Relaxed structures: P-31m CaSb2O6(10-11) on I4/mmm Bi2O2Se(112)

2 cells of CaSb2O6(10-11) on 2 of Bi2O2Se(112), with [1-210] along [1-10]; the film is strained by +4.6% and −0.8% in the plane and −1.6% along its normal. The learned potential PET-MAD placed the film on the substrate, for up to three pairs of terminations. DFT then relaxed up to 6 Å on each side of the interface, with the rest of the substrate held and the rest of the film rigid, and the same atoms of each slab alone.

The interface (36 Bi, 12 Ca, 108 O, 24 Sb and 18 Se atoms), relaxed in r2SCAN+rVV10:
198
Lattice="5.4935 0 0 0 13.4016 0 0 0 56" pbc="T T F"
Bi 2.745 0.804 7.399
Bi 2.745 7.505 7.399
O 1.435 5.794 7.736
O 4.054 5.794 7.736
O 1.435 12.495 7.736
O 4.054 12.495 7.736
Se 5.486 2.231 7.759
Se 5.486 8.931 7.759
Bi 2.744 4.15 8.371
Bi 2.744 10.851 8.371
Bi 5.492 6.309 9.322
Bi 5.492 13.009 9.322
Se 2.746 1.183 10.123
O 1.396 4.517 10.141
O 4.093 4.517 10.139
Se 2.746 7.884 10.123
O 1.396 11.218 10.141
O 4.093 11.218 10.139
Bi 0.001 2.854 10.825
Bi 0.001 9.555 10.825
Bi 2.747 5.119 11.92
Bi 2.747 11.819 11.92
Se 0 0.055 12.656
O 1.373 3.405 12.656
O 4.12 3.405 12.656
Se 0 6.756 12.656
O 1.373 10.106 12.656
O 4.12 10.106 12.656
Bi 2.747 1.692 13.392
Bi 2.747 8.393 13.392
Bi 0 3.993 14.426
Bi 0 10.693 14.426
O 1.373 2.279 15.161
O 4.12 2.279 15.161
Se 2.747 5.63 15.161
O 1.373 8.98 15.161
O 4.12 8.98 15.161
Se 2.747 12.33 15.161
Bi 0 0.566 15.897
Bi 0 7.267 15.897
Bi 2.747 2.867 16.931
Bi 2.747 9.568 16.931
O 1.373 1.153 17.667
O 4.12 1.153 17.667
Se 0 4.504 17.667
O 1.373 7.854 17.667
O 4.12 7.854 17.667
Se 0 11.204 17.667
Bi 2.747 6.141 18.402
Bi 2.747 12.842 18.402
Bi 0 1.741 19.436
Bi 0 8.441 19.436
O 1.373 0.027 20.172
O 4.12 0.027 20.172
Se 2.747 3.378 20.172
O 1.373 6.728 20.172
O 4.12 6.728 20.172
Se 2.747 10.079 20.172
Bi 0 5.015 20.908
Bi 0 11.716 20.908
Bi 2.747 0.615 21.942
Bi 2.747 7.316 21.942
Se 0 2.252 22.677
O 1.373 5.602 22.677
O 4.12 5.602 22.677
Se 0 8.953 22.677
O 1.373 12.303 22.677
O 4.12 12.303 22.677
Bi 2.704 10.607 23.443
Bi 2.828 3.897 23.454
Bi 0.002 6.099 24.449
Bi 0.021 12.835 24.419
Se 2.719 1.101 24.995
Se 2.797 7.88 25.052
O 4.092 11.232 25.143
O 1.438 4.534 25.197
O 4.122 4.5 25.31
O 1.387 11.184 25.306
Bi 5.191 9.355 25.842
Bi 0.566 2.562 25.913
Bi 2.754 11.78 27.016
Bi 2.865 4.939 27.056
O 2.066 2.996 27.386
O 3.842 9.994 27.428
Se 0.022 0.126 27.523
Se 5.193 7.145 27.904
Bi 2.559 8.373 28.13
O 4.291 3.752 28.395
O 1.413 10.461 28.39
Bi 3.688 1.655 28.656
O 3.435 11.837 29.747
O 0.993 4.918 29.752
O 5.307 2.157 30.102
O 2.744 8.966 30.191
Sb 4.812 4.034 30.339
Sb 1.843 10.731 30.319
O 3.714 5.703 30.61
O 0.785 12.438 30.62
Ca 4.678 7.877 31.035
Ca 1.64 1.176 31.123
O 3.003 3.286 31.072
O 0.098 10.036 31.067
Sb 2.001 4.979 31.426
Sb 4.555 11.741 31.384
O 1.241 6.802 31.836
O 3.871 0.174 31.859
O 0.278 4.107 32.092
O 2.85 10.894 32.065
O 0.759 1.228 33.136
O 3.578 7.9 33.096
O 2.648 5.189 33.302
O 5.274 11.899 33.267
Sb 4.555 0.296 33.722
Sb 1.865 6.996 33.705
O 0.811 8.684 33.944
O 3.531 1.991 33.987
Ca 4.635 4.124 34.216
Ca 1.832 10.838 34.201
O 0.147 6.282 34.514
O 2.845 12.982 34.531
Sb 1.828 1.27 34.807
Sb 4.6 7.971 34.79
O 1.132 3.099 35.171
O 3.879 9.8 35.171
O 0.123 0.389 35.42
O 2.869 7.09 35.42
O 3.551 4.208 36.39
O 0.805 10.908 36.39
O 2.541 1.494 36.64
O 5.288 8.195 36.64
Sb 1.837 3.328 37.024
Sb 4.583 10.029 37.024
O 0.807 5.023 37.277
O 3.554 11.724 37.277
Ca 4.582 0.469 37.558
Ca 1.836 7.169 37.558
O 0.121 2.614 37.841
O 2.868 9.315 37.841
Sb 4.585 4.308 38.093
Sb 1.839 11.009 38.093
O 3.879 6.141 38.478
O 1.132 12.841 38.478
O 2.869 3.431 38.727
O 0.123 10.131 38.727
O 3.551 0.549 39.697
O 0.805 7.249 39.697
O 5.288 4.536 39.947
O 2.541 11.237 39.947
Sb 4.583 6.37 40.331
Sb 1.837 13.071 40.331
O 0.807 1.364 40.584
O 3.554 8.065 40.584
Ca 1.836 3.51 40.865
Ca 4.582 10.211 40.865
O 2.868 5.656 41.147
O 0.121 12.357 41.147
Sb 4.585 0.649 41.399
Sb 1.839 7.35 41.399
O 3.879 2.482 41.784
O 1.132 9.182 41.784
O 0.123 6.472 42.034
O 2.869 13.173 42.034
O 0.805 3.59 43.004
O 3.551 10.291 43.004
O 5.288 0.877 43.253
O 2.541 7.578 43.253
Sb 4.583 2.711 43.638
Sb 1.837 9.412 43.638
O 3.547 4.4 43.888
O 0.8 11.101 43.888
Ca 4.582 6.537 44.137
Ca 1.835 13.238 44.137
O 2.864 1.99 44.447
O 0.117 8.691 44.447
Sb 1.84 3.688 44.719
Sb 4.586 10.389 44.719
O 1.078 5.49 45.157
O 3.825 12.191 45.157
O 0.118 2.804 45.344
O 2.865 9.505 45.344
O 3.491 6.596 46.188
O 0.745 13.297 46.188
O 2.528 3.871 46.575
O 5.275 10.572 46.575
Sb 1.829 5.703 47.013
Sb 4.576 12.404 47.013
O 3.601 0.757 47.289
O 0.854 7.458 47.289
Ca 4.761 2.844 47.494
Ca 2.014 9.545 47.494
Sb 1.753 0.136 47.853
O 0.085 5.116 47.862
Sb 4.5 6.837 47.853
O 2.832 11.817 47.862
O 1.127 1.796 48.431
O 3.873 8.497 48.431
O 2.983 5.758 48.6
O 0.236 12.459 48.6

The strained slab of P-31m CaSb2O6(10-11) alone (12 Ca, 72 O and 24 Sb atoms), relaxed in r2SCAN+rVV10:
108
Lattice="5.4935 0 0 0 13.4016 0 0 0 32" pbc="T T F"
O 0.69 4.925 6.634
O 3.437 11.626 6.633
O 5.277 2.199 6.796
O 2.531 8.9 6.796
Sb 4.664 3.856 7.373
O 3.58 5.567 7.354
Sb 1.918 10.557 7.373
O 0.833 12.268 7.354
Ca 1.656 1.14 7.712
Ca 4.403 7.84 7.712
O 2.819 3.228 7.943
O 0.072 9.929 7.943
Sb 1.843 4.974 8.216
Sb 4.59 11.675 8.215
O 3.906 0.109 8.642
O 1.16 6.81 8.642
O 0.174 4.086 9.036
O 2.92 10.787 9.036
O 0.814 1.176 9.87
O 3.56 7.877 9.87
O 2.588 5.188 10.066
O 5.335 11.889 10.066
Sb 4.585 0.295 10.497
Sb 1.838 6.996 10.497
O 3.559 1.991 10.767
O 0.813 8.692 10.767
Ca 4.583 4.15 11.084
Ca 1.837 10.851 11.084
O 0.13 6.287 11.325
O 2.877 12.988 11.325
Sb 1.843 1.274 11.571
Sb 4.589 7.975 11.571
O 1.129 3.1 11.958
O 3.875 9.8 11.958
O 0.119 0.39 12.208
O 2.866 7.091 12.208
O 3.548 4.209 13.178
O 0.801 10.909 13.178
O 2.538 1.495 13.427
O 5.284 8.196 13.427
Sb 1.833 3.329 13.812
Sb 4.58 10.03 13.812
O 0.804 5.024 14.064
O 3.551 11.725 14.064
Ca 4.579 0.47 14.346
Ca 1.832 7.17 14.346
O 0.118 2.615 14.628
O 2.865 9.316 14.628
Sb 4.582 4.309 14.88
Sb 1.835 11.01 14.88
O 3.875 6.141 15.265
O 1.129 12.842 15.265
O 2.866 3.432 15.514
O 0.119 10.132 15.514
O 3.548 0.55 16.484
O 0.801 7.25 16.484
O 5.284 4.537 16.734
O 2.538 11.238 16.734
Sb 4.58 6.371 17.118
Sb 1.833 13.072 17.118
O 0.804 1.365 17.371
O 3.551 8.066 17.371
Ca 1.832 3.511 17.652
Ca 4.579 10.212 17.652
O 2.865 5.657 17.934
O 0.118 12.357 17.934
Sb 4.582 0.65 18.186
Sb 1.835 7.351 18.186
O 3.875 2.482 18.572
O 1.129 9.183 18.572
O 0.119 6.473 18.821
O 2.866 13.174 18.821
O 0.801 3.591 19.791
O 3.548 10.292 19.791
O 5.284 0.878 20.04
O 2.538 7.579 20.04
Sb 4.58 2.712 20.425
Sb 1.833 9.413 20.425
O 3.543 4.401 20.675
O 0.796 11.102 20.675
Ca 4.578 6.538 20.925
Ca 1.832 13.239 20.925
O 2.861 1.991 21.234
O 0.114 8.692 21.234
Sb 1.836 3.689 21.506
Sb 4.583 10.39 21.506
O 1.075 5.491 21.945
O 3.822 12.192 21.945
O 0.115 2.805 22.131
O 2.861 9.506 22.131
O 3.488 6.597 22.976
O 0.741 13.298 22.976
O 2.525 3.872 23.362
O 5.271 10.573 23.362
Sb 1.826 5.704 23.8
Sb 4.573 12.405 23.8
O 3.597 0.758 24.076
O 0.851 7.459 24.076
Ca 4.757 2.845 24.281
Ca 2.011 9.546 24.281
Sb 1.75 0.137 24.641
O 0.081 5.117 24.649
Sb 4.497 6.838 24.641
O 2.828 11.818 24.649
O 1.123 1.797 25.218
O 3.87 8.498 25.218
O 2.98 5.759 25.388
O 0.233 12.46 25.388
